Relaxed structures from a DFT study of F at the Σ9 (221)[1-10] symmetric tilt grain boundary in bcc Mo

They can include metastable forms and reference structures, such as a clean host or a free molecule. Learned potentials proposed many of the starting structures, and made any amorphous part.

A periodic cell (1 F and 143 Mo atoms), relaxed in r2SCAN with the first 21 atoms held:
144
Lattice="6.6838 6.6838 0 -6.6838 6.6838 0 0 0 25.7116" pbc="T T T"
Mo -2.228 5.874 0.525
Mo 2.228 5.874 0.525
Mo 0 12.558 0.525
Mo 0 4.36 0.55
Mo -2.228 11.044 0.55
Mo 2.228 11.044 0.55
Mo -2.228 2.847 0.97
Mo 2.228 2.847 0.97
Mo 0 9.531 0.97
Mo 0 1.44 1.784
Mo -2.228 8.124 1.784
Mo 2.228 8.124 1.784
Mo -2.228 5.255 23.908
Mo 2.228 5.255 23.908
Mo 0 11.939 23.908
Mo -4.456 6.87 24.622
Mo 0 6.87 24.622
Mo 4.456 6.87 24.622
Mo 0 1.664 24.924
Mo -2.228 8.348 24.924
Mo 2.228 8.348 24.924
Mo -4.455 6.617 2.275
Mo 0 6.617 2.275
Mo 4.456 6.617 2.273
Mo -2.227 5.053 2.835
Mo 2.229 5.053 2.835
Mo -0.001 11.737 2.834
Mo 0.001 3.606 3.244
Mo -2.227 10.29 3.245
Mo 2.228 10.291 3.244
Mo -4.455 8.812 3.8
Mo 0 8.812 3.8
Mo 4.457 8.811 3.799
Mo 0 0.659 4.36
Mo -2.227 7.343 4.36
Mo 2.228 7.344 4.359
Mo -4.457 5.842 4.864
Mo 0.003 5.842 4.867
Mo 4.457 5.843 4.868
Mo -2.228 4.353 5.382
Mo 2.229 4.354 5.383
Mo 0.001 11.037 5.385
Mo 0.004 2.87 5.91
Mo -2.226 9.557 5.912
Mo 2.228 9.553 5.907
Mo -4.455 8.074 6.43
Mo -0.001 8.072 6.429
Mo 4.456 8.07 6.429
Mo -2.227 6.587 6.955
Mo 2.23 6.584 6.965
Mo 0 13.267 6.962
Mo -4.454 5.101 7.492
Mo 0.007 5.101 7.487
Mo 4.457 5.098 7.491
Mo -2.222 3.61 7.987
Mo 2.233 3.613 8.006
Mo -0.003 10.292 8.003
Mo 0.007 2.134 8.526
Mo -2.227 8.818 8.529
Mo 2.223 8.816 8.518
Mo -4.46 7.335 9.051
Mo -0.002 7.326 9.059
Mo 4.464 7.319 9.059
Mo -2.22 5.841 9.567
Mo 2.235 5.849 9.585
Mo -0.007 12.525 9.582
Mo 0.012 4.379 10.133
Mo 2.236 11.055 10.09
Mo -2.22 11.057 10.151
Mo -2.228 2.868 10.578
Mo 2.232 2.903 10.638
Mo 0.008 9.568 10.646
Mo 2.234 8.126 11.045
Mo -0.001 1.476 11.073
Mo -2.221 8.143 11.062
Mo -4.459 6.606 11.619
Mo -0.017 6.529 11.706
Mo 4.468 6.557 11.733
Mo -2.205 5.035 12.014
Mo 2.235 5.065 12.07
Mo 0.021 11.737 12.061
Mo 0.043 0.718 13.384
Mo 2.237 2.312 13.407
F -3.543 4.076 13.402
Mo -2.28 7.421 13.381
Mo 2.185 7.454 13.393
Mo -0.027 8.931 13.403
Mo 4.377 8.916 13.398
Mo -0.003 3.774 13.889
Mo -2.214 10.478 13.867
Mo -2.233 5.18 14.728
Mo 2.229 5.202 14.657
Mo -0.006 11.871 14.694
Mo -0.025 6.727 15.137
Mo 4.472 6.76 15.11
Mo -4.465 6.74 15.188
Mo 0.004 1.62 15.685
Mo -2.242 8.285 15.697
Mo 2.224 8.292 15.72
Mo 2.232 3.054 16.134
Mo 0.007 9.724 16.128
Mo -2.232 3.033 16.195
Mo -4.46 4.536 16.705
Mo 0.006 4.543 16.67
Mo 4.448 4.535 16.661
Mo -2.227 6.003 17.241
Mo 2.23 6.022 17.21
Mo -0.013 12.688 17.237
Mo -4.465 7.519 17.749
Mo -0.014 7.508 17.743
Mo 4.463 7.503 17.747
Mo 0.002 2.321 18.262
Mo -2.23 9.003 18.258
Mo 2.221 8.998 18.274
Mo -2.222 3.805 18.802
Mo 2.228 3.805 18.786
Mo -0.013 10.488 18.787
Mo -4.459 5.29 19.303
Mo 0.007 5.294 19.305
Mo 4.445 5.289 19.303
Mo -0.003 0.099 19.844
Mo -2.23 6.786 19.849
Mo 2.225 6.786 19.84
Mo -4.456 8.268 20.364
Mo -0.004 8.267 20.368
Mo 4.455 8.266 20.368
Mo -0.001 3.08 20.881
Mo -2.229 9.767 20.879
Mo 2.223 9.765 20.879
Mo -2.231 4.559 21.395
Mo 2.226 4.557 21.396
Mo -0.001 11.244 21.393
Mo -4.458 6.06 21.947
Mo 0 6.059 21.943
Mo 4.454 6.06 21.941
Mo -0.001 0.855 22.451
Mo -2.23 7.538 22.451
Mo 2.227 7.538 22.45
Mo -2.231 2.337 23.018
Mo 2.228 2.339 23.017
Mo 0 9.021 23.018
Mo -0.002 3.824 23.5
Mo -2.229 10.508 23.498
Mo 2.227 10.507 23.499

A slab (1 F and 143 Mo atoms), relaxed in r2SCAN with the first 21 atoms held:
144
Lattice="6.6838 6.6838 0 -6.6838 6.6838 0 0 0 37.46" pbc="T T F"
Mo -2.228 5.254 17.166
Mo 2.228 5.254 17.166
Mo 0 11.938 17.166
Mo -4.456 6.879 17.912
Mo 0 6.879 17.912
Mo 4.456 6.879 17.912
Mo 0 1.674 18.195
Mo -2.228 8.359 18.195
Mo 2.228 8.358 18.195
Mo 0 4.345 19.529
Mo -2.228 5.859 19.489
Mo 2.228 5.86 19.489
Mo -2.228 11.029 19.529
Mo 2.228 11.029 19.529
Mo 0 12.543 19.489
Mo -2.228 2.831 19.951
Mo 2.228 2.831 19.951
Mo 0 9.515 19.951
Mo 0 1.417 20.765
Mo -2.228 8.102 20.765
Mo 2.228 8.101 20.765
Mo 0 0.929 6.494
Mo -2.228 7.613 6.494
Mo 2.228 7.613 6.494
Mo -2.228 2.35 6.952
Mo 2.228 2.35 6.952
Mo 0 9.034 6.952
Mo 0 3.865 7.424
Mo -2.228 10.549 7.424
Mo 2.228 10.549 7.424
Mo -2.228 5.331 7.859
Mo 2.228 5.331 7.859
Mo 0 12.015 7.858
Mo -4.456 6.792 8.299
Mo 0 6.792 8.299
Mo 4.456 6.792 8.299
Mo 0 1.588 8.869
Mo -2.228 8.272 8.869
Mo 2.228 8.272 8.869
Mo -2.228 3.066 9.406
Mo 2.228 3.066 9.406
Mo 0 9.75 9.406
Mo -4.456 4.557 9.911
Mo 0 4.557 9.911
Mo 4.456 4.557 9.911
Mo -2.228 6.05 10.45
Mo 2.228 6.05 10.45
Mo 0 12.734 10.45
Mo -4.456 7.539 10.978
Mo 0 7.539 10.977
Mo 4.456 7.539 10.977
Mo 0 2.344 11.538
Mo -2.228 9.028 11.538
Mo 2.228 9.028 11.538
Mo -2.228 3.833 12.051
Mo 2.228 3.833 12.051
Mo 0 10.517 12.051
Mo -4.456 5.326 12.56
Mo 0 5.326 12.56
Mo 4.456 5.326 12.56
Mo 0 0.123 13.099
Mo -2.228 6.807 13.099
Mo 2.228 6.807 13.099
Mo -4.456 8.284 13.627
Mo 0 8.284 13.627
Mo 4.456 8.284 13.627
Mo 0 3.094 14.129
Mo -2.228 9.778 14.129
Mo 2.228 9.778 14.129
Mo -2.228 4.568 14.645
Mo 2.228 4.568 14.645
Mo 0 11.252 14.645
Mo -4.456 6.059 15.197
Mo 0 6.059 15.197
Mo 4.456 6.059 15.197
Mo 0 0.858 15.712
Mo -2.228 7.542 15.712
Mo 2.228 7.541 15.712
Mo -2.228 2.339 16.265
Mo 2.228 2.339 16.266
Mo 0 9.023 16.264
Mo 0 3.828 16.75
Mo -2.228 10.511 16.749
Mo 2.228 10.511 16.749
Mo -4.454 6.587 21.266
Mo -0.001 6.59 21.268
Mo 4.455 6.589 21.266
Mo -2.231 5.024 21.813
Mo 2.231 5.026 21.811
Mo 0 11.71 21.815
Mo -0.001 3.577 22.235
Mo -2.224 10.258 22.229
Mo 2.224 10.257 22.23
Mo -4.457 8.781 22.786
Mo 0 8.778 22.792
Mo 4.457 8.778 22.793
Mo 0 0.631 23.34
Mo 2.227 7.311 23.349
Mo -2.229 7.312 23.35
Mo 0.001 5.806 23.841
Mo -4.463 5.816 23.852
Mo 4.46 5.814 23.852
Mo -2.235 4.326 24.363
Mo 2.234 4.324 24.363
Mo -0.002 11.008 24.37
Mo 0 2.838 24.895
Mo -2.227 9.53 24.889
Mo 2.227 9.534 24.893
Mo -4.46 8.031 25.418
Mo -0.001 8.041 25.418
Mo 4.458 8.039 25.411
Mo -2.219 6.548 25.924
Mo 2.224 6.553 25.929
Mo -0.008 13.223 25.962
Mo -0.003 5.046 26.48
Mo -4.466 5.059 26.499
Mo 4.464 5.056 26.502
Mo -2.232 3.569 27.022
Mo 2.232 3.575 27.007
Mo 0.004 10.25 27.028
Mo -2.247 8.766 27.537
Mo 2.245 8.76 27.537
Mo -0.002 2.069 27.562
Mo -4.466 7.283 28.017
Mo 0.002 7.277 28.064
Mo 4.446 7.265 28.063
Mo -2.247 5.816 28.587
Mo 2.227 5.789 28.583
Mo 0.015 12.486 28.689
Mo -0.002 4.307 29.136
Mo -2.187 10.998 29.129
Mo 2.2 11.029 29.124
Mo 0.017 9.523 29.546
Mo 2.229 2.844 29.584
Mo -2.239 2.905 29.607
Mo 0.035 1.368 30.017
Mo -2.257 8.044 30.001
Mo 2.252 8.08 30.032
Mo -0.006 6.513 30.501
Mo 4.376 6.616 30.471
Mo -4.434 6.601 30.583
Mo 2.23 5.104 30.938
Mo -2.238 5.149 30.985
F -3.725 5.744 32.359

A slab (1 F and 144 Mo atoms), relaxed in r2SCAN with the first 21 atoms held:
145
Lattice="6.6838 6.6838 0 -6.6838 6.6838 0 0 0 37.46" pbc="T T F"
Mo -2.228 5.254 17.166
Mo 2.228 5.254 17.166
Mo 0 11.938 17.166
Mo -4.456 6.879 17.912
Mo 0 6.879 17.912
Mo 4.456 6.879 17.912
Mo 0 1.674 18.195
Mo -2.228 8.359 18.195
Mo 2.228 8.358 18.195
Mo 0 4.345 19.529
Mo -2.228 5.859 19.489
Mo 2.228 5.86 19.489
Mo -2.228 11.029 19.529
Mo 2.228 11.029 19.529
Mo 0 12.543 19.489
Mo -2.228 2.831 19.951
Mo 2.228 2.831 19.951
Mo 0 9.515 19.951
Mo 0 1.417 20.765
Mo -2.228 8.102 20.765
Mo 2.228 8.101 20.765
Mo 0 0.928 6.494
Mo -2.228 7.612 6.494
Mo 2.228 7.612 6.494
Mo -2.228 2.349 6.952
Mo 2.228 2.349 6.952
Mo 0 9.033 6.952
Mo 0 3.864 7.424
Mo -2.228 10.548 7.424
Mo 2.228 10.548 7.424
Mo -2.228 5.33 7.858
Mo 2.228 5.33 7.858
Mo 0 12.014 7.858
Mo -4.456 6.791 8.299
Mo 0 6.791 8.299
Mo 4.456 6.791 8.299
Mo 0 1.588 8.868
Mo -2.228 8.272 8.868
Mo 2.228 8.271 8.868
Mo -2.228 3.065 9.406
Mo 2.228 3.065 9.406
Mo 0 9.749 9.406
Mo -4.456 4.556 9.911
Mo 0 4.556 9.911
Mo 4.456 4.556 9.911
Mo -2.228 6.049 10.45
Mo 2.228 6.049 10.45
Mo 0 12.733 10.45
Mo -4.456 7.538 10.977
Mo 0 7.538 10.977
Mo 4.456 7.538 10.977
Mo 0 2.344 11.538
Mo -2.228 9.028 11.538
Mo 2.228 9.028 11.538
Mo -2.228 3.833 12.051
Mo 2.228 3.833 12.051
Mo 0 10.516 12.051
Mo -4.456 5.325 12.56
Mo 0 5.325 12.56
Mo 4.456 5.325 12.56
Mo 0 0.122 13.099
Mo -2.228 6.806 13.099
Mo 2.228 6.806 13.099
Mo -4.456 8.284 13.627
Mo 0 8.284 13.627
Mo 4.456 8.284 13.627
Mo 0 3.093 14.129
Mo -2.228 9.777 14.129
Mo 2.228 9.777 14.129
Mo -2.228 4.567 14.645
Mo 2.228 4.568 14.645
Mo 0 11.251 14.645
Mo -4.456 6.059 15.197
Mo 0 6.059 15.197
Mo 4.456 6.059 15.197
Mo 0 0.857 15.712
Mo -2.228 7.541 15.712
Mo 2.228 7.541 15.712
Mo -2.228 2.338 16.265
Mo 2.228 2.338 16.265
Mo 0 9.022 16.265
Mo 0 3.827 16.749
Mo -2.228 10.512 16.749
Mo 2.228 10.511 16.749
Mo -4.455 6.59 21.271
Mo 0.001 6.589 21.27
Mo 4.456 6.59 21.271
Mo -2.227 5.024 21.812
Mo 2.228 5.024 21.812
Mo 0.001 11.709 21.811
Mo 0 3.573 22.231
Mo -2.228 10.257 22.231
Mo 2.23 10.257 22.231
Mo -4.455 8.777 22.795
Mo -0.001 8.779 22.79
Mo 4.457 8.777 22.794
Mo 0 0.627 23.35
Mo -2.227 7.313 23.351
Mo 2.228 7.312 23.351
Mo -4.456 5.809 23.845
Mo 0.001 5.81 23.846
Mo 4.458 5.808 23.846
Mo -2.226 4.325 24.364
Mo 2.227 4.322 24.365
Mo 0.001 11.005 24.363
Mo 0.001 2.846 24.898
Mo -2.229 9.529 24.9
Mo 2.229 9.529 24.894
Mo -4.456 8.04 25.415
Mo 0.002 8.034 25.422
Mo 4.457 8.04 25.414
Mo -2.23 6.546 25.929
Mo 2.233 6.542 25.928
Mo 0.001 13.231 25.93
Mo -4.453 5.058 26.488
Mo 0 5.059 26.493
Mo 4.455 5.056 26.487
Mo -2.224 3.566 27.016
Mo 2.227 3.57 27.031
Mo 0.001 10.254 27.013
Mo 2.227 8.762 27.549
Mo 0.006 2.076 27.552
Mo -2.23 8.76 27.552
Mo -0.012 7.281 28.033
Mo -4.458 7.266 28.056
Mo 4.46 7.257 28.055
Mo -2.223 5.8 28.606
Mo 2.212 5.809 28.603
Mo 0.003 12.471 28.596
Mo -0.001 4.338 29.162
Mo -2.225 10.982 29.158
Mo 2.231 10.989 29.157
Mo -2.216 2.849 29.594
Mo 2.225 2.882 29.625
Mo -0.003 9.512 29.601
Mo 0.007 1.396 30.037
Mo -2.205 8.045 30.044
Mo 2.239 8.062 30.005
Mo 4.45 6.532 30.505
Mo -4.466 6.556 30.512
Mo -0.036 6.535 30.6
Mo -2.307 5.101 30.976
Mo 2.231 5.174 31.013
Mo 0.01 11.798 30.96
F 0.796 5.747 32.415

A slab (1 F and 143 Mo atoms), relaxed in r2SCAN with the first 21 atoms held:
144
Lattice="6.6838 6.6838 0 -6.6838 6.6838 0 0 0 37.46" pbc="T T F"
Mo -2.228 5.254 17.166
Mo 2.228 5.254 17.166
Mo 0 11.938 17.166
Mo -4.456 6.879 17.912
Mo 0 6.879 17.912
Mo 4.456 6.879 17.912
Mo 0 1.674 18.195
Mo -2.228 8.359 18.195
Mo 2.228 8.358 18.195
Mo 0 4.345 19.529
Mo -2.228 5.859 19.489
Mo 2.228 5.86 19.489
Mo -2.228 11.029 19.529
Mo 2.228 11.029 19.529
Mo 0 12.543 19.489
Mo -2.228 2.831 19.951
Mo 2.228 2.831 19.951
Mo 0 9.515 19.951
Mo 0 1.417 20.765
Mo -2.228 8.102 20.765
Mo 2.228 8.101 20.765
Mo 0 0.93 6.493
Mo -2.228 7.614 6.494
Mo 2.228 7.614 6.494
Mo -2.228 2.351 6.951
Mo 2.228 2.351 6.951
Mo 0 9.035 6.951
Mo 0 3.866 7.423
Mo -2.228 10.55 7.423
Mo 2.228 10.55 7.423
Mo -2.228 5.332 7.858
Mo 2.228 5.332 7.858
Mo 0 12.016 7.858
Mo -4.456 6.793 8.299
Mo 0 6.793 8.299
Mo 4.456 6.793 8.299
Mo 0 1.589 8.868
Mo -2.228 8.273 8.868
Mo 2.228 8.273 8.868
Mo -2.228 3.067 9.406
Mo 2.228 3.067 9.406
Mo 0 9.751 9.406
Mo -4.456 4.558 9.91
Mo 0 4.558 9.91
Mo 4.456 4.558 9.91
Mo -2.228 6.051 10.45
Mo 2.228 6.051 10.45
Mo 0 12.735 10.45
Mo -4.456 7.54 10.977
Mo 0 7.54 10.977
Mo 4.456 7.54 10.977
Mo 0 2.345 11.538
Mo -2.228 9.029 11.538
Mo 2.228 9.029 11.538
Mo -2.228 3.834 12.051
Mo 2.228 3.834 12.05
Mo 0 10.518 12.051
Mo -4.456 5.327 12.559
Mo 0 5.327 12.56
Mo 4.456 5.327 12.559
Mo 0 0.124 13.098
Mo -2.228 6.808 13.098
Mo 2.228 6.808 13.098
Mo -4.456 8.285 13.627
Mo 0 8.285 13.627
Mo 4.456 8.285 13.627
Mo 0 3.095 14.129
Mo -2.228 9.779 14.129
Mo 2.228 9.778 14.129
Mo -2.228 4.568 14.645
Mo 2.228 4.568 14.644
Mo 0 11.253 14.645
Mo -4.456 6.059 15.197
Mo 0 6.059 15.197
Mo 4.456 6.059 15.197
Mo 0 0.859 15.713
Mo -2.228 7.542 15.712
Mo 2.228 7.542 15.712
Mo -2.228 2.339 16.264
Mo 2.228 2.339 16.264
Mo 0 9.023 16.264
Mo 0 3.828 16.749
Mo -2.228 10.511 16.748
Mo 2.228 10.511 16.748
Mo -4.453 6.589 21.263
Mo 0 6.59 21.263
Mo 4.455 6.588 21.264
Mo -2.231 5.024 21.813
Mo 2.232 5.024 21.813
Mo 0.001 11.71 21.816
Mo 0 3.578 22.23
Mo -2.224 10.258 22.228
Mo 2.225 10.258 22.229
Mo -4.456 8.778 22.794
Mo 0 8.777 22.794
Mo 4.458 8.779 22.795
Mo 0.002 0.631 23.336
Mo -2.226 7.312 23.346
Mo 2.227 7.312 23.345
Mo 0.001 5.805 23.841
Mo -4.462 5.812 23.856
Mo 4.463 5.814 23.855
Mo -2.233 4.324 24.36
Mo 2.235 4.324 24.358
Mo 0.001 11.008 24.37
Mo 0.002 2.83 24.902
Mo -2.227 9.531 24.893
Mo 2.227 9.531 24.893
Mo -4.456 8.033 25.409
Mo 0.002 8.041 25.414
Mo 4.458 8.036 25.408
Mo -2.224 6.549 25.928
Mo 2.226 6.55 25.93
Mo -0.001 13.224 25.974
Mo 0 5.046 26.471
Mo -4.464 5.061 26.505
Mo 4.464 5.056 26.499
Mo -2.233 3.565 27.007
Mo 2.229 3.561 27.01
Mo 0.003 10.248 27.029
Mo -0.012 2.076 27.542
Mo -2.242 8.754 27.53
Mo 2.242 8.766 27.533
Mo -4.459 7.267 28.073
Mo 0.001 7.278 28.06
Mo 4.454 7.275 28.068
Mo -2.22 5.784 28.572
Mo 2.223 5.791 28.57
Mo -0.002 12.501 28.668
Mo -0.009 4.291 29.128
Mo -2.19 11 29.126
Mo 2.186 11.026 29.15
Mo -2.219 2.858 29.594
Mo 2.235 2.87 29.557
Mo 0.008 9.532 29.553
Mo -2.265 8.055 30.028
Mo 2.24 8.078 30.035
Mo -0.019 1.364 30.107
Mo 0.004 6.537 30.49
Mo 4.318 6.597 30.483
Mo -4.34 6.6 30.562
Mo 2.225 5.105 30.939
Mo -2.211 5.119 30.955
F -5.827 7.207 31.867

A slab (1 F and 144 Mo atoms), relaxed in r2SCAN with the first 21 atoms held:
145
Lattice="6.6838 6.6838 0 -6.6838 6.6838 0 0 0 37.46" pbc="T T F"
Mo -2.228 5.254 17.166
Mo 2.228 5.254 17.166
Mo 0 11.938 17.166
Mo -4.456 6.879 17.912
Mo 0 6.879 17.912
Mo 4.456 6.879 17.912
Mo 0 1.674 18.195
Mo -2.228 8.359 18.195
Mo 2.228 8.358 18.195
Mo 0 4.345 19.529
Mo -2.228 5.859 19.489
Mo 2.228 5.86 19.489
Mo -2.228 11.029 19.529
Mo 2.228 11.029 19.529
Mo 0 12.543 19.489
Mo -2.228 2.831 19.951
Mo 2.228 2.831 19.951
Mo 0 9.515 19.951
Mo 0 1.417 20.765
Mo -2.228 8.102 20.765
Mo 2.228 8.101 20.765
F 0 12.497 5.609
Mo 0.001 0.977 6.45
Mo -2.237 7.583 6.498
Mo 2.238 7.584 6.498
Mo -2.185 2.351 6.954
Mo 2.186 2.351 6.953
Mo 0.001 8.984 6.957
Mo 0.001 3.883 7.417
Mo -2.249 10.507 7.437
Mo 2.25 10.507 7.437
Mo 0.001 11.987 7.753
Mo -2.234 5.335 7.864
Mo 2.236 5.335 7.864
Mo -4.473 6.79 8.32
Mo 0.001 6.806 8.312
Mo 4.474 6.79 8.32
Mo 0.001 1.583 8.888
Mo -2.238 8.269 8.866
Mo 2.239 8.269 8.866
Mo -2.215 3.064 9.412
Mo 2.217 3.064 9.412
Mo 0.001 9.743 9.4
Mo -4.47 4.556 9.899
Mo 0.001 4.558 9.92
Mo 4.471 4.556 9.899
Mo 0.001 12.719 10.446
Mo -2.229 6.045 10.456
Mo 2.231 6.045 10.456
Mo -4.457 7.535 10.978
Mo 0.001 7.535 10.982
Mo 4.458 7.535 10.978
Mo 0.001 2.342 11.54
Mo -2.227 9.027 11.536
Mo 2.228 9.027 11.536
Mo 0.001 10.513 12.046
Mo -2.233 3.832 12.05
Mo 2.234 3.832 12.05
Mo -4.458 5.32 12.56
Mo 0 5.323 12.564
Mo 4.458 5.32 12.56
Mo 0 0.118 13.094
Mo -2.229 6.806 13.099
Mo 2.23 6.806 13.099
Mo -4.457 8.281 13.627
Mo 0 8.282 13.627
Mo 4.458 8.281 13.627
Mo 0 3.093 14.128
Mo -2.227 9.776 14.129
Mo 2.228 9.776 14.129
Mo -2.228 4.566 14.646
Mo 2.229 4.566 14.646
Mo 0 11.251 14.646
Mo -4.457 6.058 15.197
Mo 0 6.059 15.196
Mo 4.457 6.058 15.197
Mo 0 0.857 15.714
Mo -2.228 7.541 15.712
Mo 2.228 7.54 15.712
Mo -2.228 2.338 16.265
Mo 2.228 2.338 16.265
Mo 0 9.023 16.263
Mo 0 3.826 16.749
Mo -2.228 10.511 16.749
Mo 2.228 10.511 16.749
Mo -4.455 6.591 21.27
Mo 0.001 6.591 21.27
Mo 4.457 6.591 21.27
Mo -2.227 5.025 21.813
Mo 2.229 5.025 21.813
Mo 0.001 11.709 21.813
Mo 0.001 3.574 22.231
Mo -2.227 10.258 22.231
Mo 2.229 10.258 22.231
Mo -4.455 8.778 22.796
Mo 0.001 8.778 22.796
Mo 4.457 8.778 22.796
Mo 0.002 0.629 23.35
Mo -2.226 7.313 23.35
Mo 2.23 7.313 23.35
Mo -4.454 5.81 23.847
Mo 0.002 5.81 23.847
Mo 4.458 5.81 23.848
Mo -2.226 4.325 24.363
Mo 2.23 4.325 24.363
Mo 0.002 11.009 24.363
Mo 0.002 2.848 24.899
Mo -2.226 9.532 24.899
Mo 2.23 9.532 24.899
Mo -4.453 8.041 25.414
Mo 0.003 8.041 25.414
Mo 4.458 8.041 25.414
Mo -2.225 6.549 25.932
Mo 2.231 6.549 25.932
Mo 0.003 13.233 25.932
Mo -4.453 5.06 26.487
Mo 0.003 5.06 26.487
Mo 4.459 5.06 26.487
Mo -2.225 3.569 27.019
Mo 2.231 3.569 27.019
Mo 0.003 10.253 27.019
Mo 0.003 2.081 27.551
Mo -2.225 8.765 27.551
Mo 2.231 8.764 27.551
Mo -4.452 7.27 28.061
Mo 0.003 7.27 28.061
Mo 4.459 7.27 28.061
Mo -2.224 5.794 28.597
Mo 2.232 5.794 28.597
Mo 0.004 12.478 28.597
Mo 0.004 4.313 29.168
Mo -2.224 10.997 29.168
Mo 2.232 10.996 29.168
Mo -2.224 2.855 29.607
Mo 2.232 2.855 29.607
Mo 0.004 9.539 29.607
Mo 0.004 1.388 30.042
Mo -2.224 8.072 30.043
Mo 2.232 8.072 30.043
Mo -4.452 6.561 30.513
Mo 0.004 6.56 30.513
Mo 4.46 6.561 30.513
Mo -2.224 5.133 30.97
Mo 2.232 5.133 30.97
Mo 0.004 11.817 30.97
